Relaxed crystal structures

ScCo2Si2 (Pbcm), relaxed in r2SCAN:
{"group": "Pbcm", "cell": {"a": 7.424, "b": 6.785, "c": 5.055}, "sites": [["Sc", "4d", 0.2458, 0.4101, 0.25], ["Co", "4d", 0.1222, 0.0177, 0.25], ["Co", "4c", 0.6151, 0.25, 0], ["Si", "4d", 0.421, 0.049, 0.25], ["Si", "4c", 0.9476, 0.25, 0]]}
